Crystal record: BaInSnH (P3m1)

BaInSnH was built from BaInGeH (P3m1; itself a constructed crystal) by replacing Ge by Sn.

Method
We optimised the atoms and lattice with plane-wave HSE06 in VASP, keeping the symmetry. We then ran PBEsol+SOC (GPAW) on the result. For comparison we relaxed it with r2SCAN (VASP) and the machine-learned potential PET-OMAD-S.

Computing times, on virtual CPUs of a shared Intel Xeon server
Method | k-points | One run
HSE06 (VASP) | 5×5×4 | not given
r2SCAN (VASP) | 7×7×5 | not given
PBEsol+SOC (GPAW) | 7×7×5 | 60 s on 2 CPUs
SCAN (GPAW) | 7×7×5 | 1.8 min on 2 CPUs
mTASK (VASP) | 7×7×5 | not given
DD-RSH-CAM (VASP) | 4×4×3 | not given
PET-OMAD-S | n/a | under 1 s on 1 CPU
One run is the wall time to compute the 4-atom cell from scratch, at fixed geometry with those k-points, plus any analysis of its bands, orbitals and charges, which differs between methods. One run of DD-RSH-CAM (VASP) leaves out the run for its permittivity. Semilocal runs correct the energies, forces and stresses of HSE06 (VASP) for a coarse k-mesh, and a single run's time leaves them out.

Structure
The crystal is trigonal, P3m1 (No. 156), with a = 4.768 Å, c = 5.433 Å. Its sites are H 1b (1/3, 2/3, 0.099); Sn 1c (2/3, 1/3, 0.588); In 1b (1/3, 2/3, 0.455); Ba 1a (0, 0, 0.020). Ba has 3 H at 2.79 Å.

Properties
Band gap (eV): HSE06 gives 0.87, r2SCAN gives 0.62, PBEsol+SOC gives 0.06
Formation energy (eV/atom): HSE06 gives −0.537, r2SCAN gives −0.594, PET-OMAD-S gives −0.503
Volume per atom (Å³): HSE06 gives 26.74, r2SCAN gives 26.83, PET-OMAD-S gives 25.60
Bulk modulus (GPa): PET-OMAD-S gives 37
Harmonic-mean electron mass (m_e): r2SCAN gives 0.047
Harmonic-mean hole mass (m_e): r2SCAN gives 0.08
Shear modulus (GPa): PET-OMAD-S gives 23
Debye temperature from elasticity (K): PET-OMAD-S gives 219
Highest TO phonon at Γ (cm⁻¹): PET-OMAD-S gives 998

In HSE06 the gap is direct; the valence edge is mainly Sn p and In p; the conduction edge is mainly In s and Sn s.

Stability
At 0 K, PBEsol in the program Quantum ESPRESSO finds no imaginary vibration at the zone centre.